Relaxed point defects in ScSeS (P21/c)

Each is one defect in a periodic cell, named by the atoms that it adds and removes. Nearby atoms may have rearranged, and its site needn't be the most stable one. Unless it was free, the lattice is the bulk crystal's, which may come from another functional.

One Sc vacancy (S24Sc23Se24), relaxed in r2SCAN:
71
Lattice="-7.7068 0 -7.7399 -7.5958 0 -23.2521 -7.7068 -11.4037 -7.7399" pbc="T T T"
Se -20.164 -10.39 -31.971
Sc -17.306 -10.275 -32.031
Sc -17.276 -6.509 -31.941
S -15.274 -3.229 -30.151
S -15.338 -6.984 -30.13
Se -18.202 -8.639 -29.985
Sc -17.336 -6.805 -28.157
Se -12.488 -2.874 -28.09
Sc -17.483 -10.516 -27.95
S -15.416 -8.993 -28.007
Se -12.429 -6.618 -27.997
S -15.366 -5.066 -27.999
S -15.303 -6.329 -26.281
S -15.304 -10.13 -26.233
Sc -13.213 -4.653 -26.156
Sc -13.31 -8.342 -26.13
Sc -13.302 -0.848 -26.072
Sc -9.535 -2.59 -24.312
Sc -17.274 -10.222 -24.156
Se -12.414 -6.59 -24.207
Se -12.411 -2.76 -24.243
S -15.337 -8.175 -24.13
S -15.265 -6.898 -22.376
S -15.289 -10.782 -22.34
Se -10.495 -4.788 -22.267
Se -10.42 -0.907 -22.269
Sc -13.31 -8.678 -22.23
Sc -13.279 -4.896 -22.239
Sc -9.661 -2.995 -20.439
S -7.775 -1.155 -20.352
Se -12.539 -10.504 -20.292
Se -12.45 -6.708 -20.335
Se -12.46 -2.868 -20.349
S -15.382 -8.868 -20.193
S -7.651 -2.389 -18.598
S -15.347 -10.143 -18.452
Sc -13.279 -4.645 -18.379
Se -10.492 -4.646 -18.407
Se -10.539 -8.481 -18.335
Sc -13.378 -8.352 -18.298
Se -10.623 -0.774 -18.245
Se -12.518 -6.535 -16.524
Sc -9.689 -6.473 -16.488
S -7.696 -4.319 -16.456
Sc -9.744 -2.672 -16.466
Se -12.436 -10.448 -16.401
S -7.689 -0.636 -16.354
S -7.564 -3.198 -14.65
S -13.649 -10.013 -14.45
Se -10.455 -8.557 -14.498
Se -10.569 -4.774 -14.513
Sc -5.554 -1.073 -14.505
Sc -9.63 -10.528 -12.701
Sc -9.758 -6.773 -12.619
Sc -9.786 -2.945 -12.607
Se -12.466 -10.456 -12.542
S -7.688 -5.152 -12.509
S -7.702 -1.307 -12.5
S -7.695 -2.646 -10.852
S -7.621 -6.334 -10.753
Se -10.579 -8.481 -10.648
Se -10.541 -4.651 -10.621
Sc -5.812 -0.845 -10.549
S -7.764 -4.428 -8.664
Se -4.851 -2.82 -8.745
S -7.754 -0.563 -8.571
S -7.765 -8.31 -8.508
Sc -5.828 -1.211 -6.83
Sc -5.711 -5.037 -6.72
Se -2.869 -0.996 -6.749
Se -2.886 -0.803 -2.983
